Relaxed point defects in La2Pd (Pnma)

Each is one defect in a periodic cell, named by the atoms that it adds and removes. Nearby atoms may have rearranged, and its site needn't be the most stable one. Unless it was free, the lattice is the bulk crystal's, which may come from another functional.

One interstitial H atom (HLa8Pd4), relaxed in r2SCAN with the lattice free:
13
Lattice="-0.0001 -5.1479 0.0001 -7.3536 -5.1477 -0.4997 -0.6192 -0.0001 -9.4855" pbc="T T T"
Pd -5.905 -3.794 -8.567
La -1.538 -3.794 -8.484
H -1.431 -1.221 -8.364
La -4.006 -6.368 -8.312
La -7.573 -6.368 -6.735
La -4.984 -3.794 -5.802
Pd -2 -3.794 -5.474
Pd -5.952 -6.368 -4.289
La -3.041 -6.368 -4.114
La -0.426 -3.794 -2.987
La -4.014 -3.794 -1.618
Pd -2.171 -6.368 -1.4
La -6.502 -6.368 -1.314
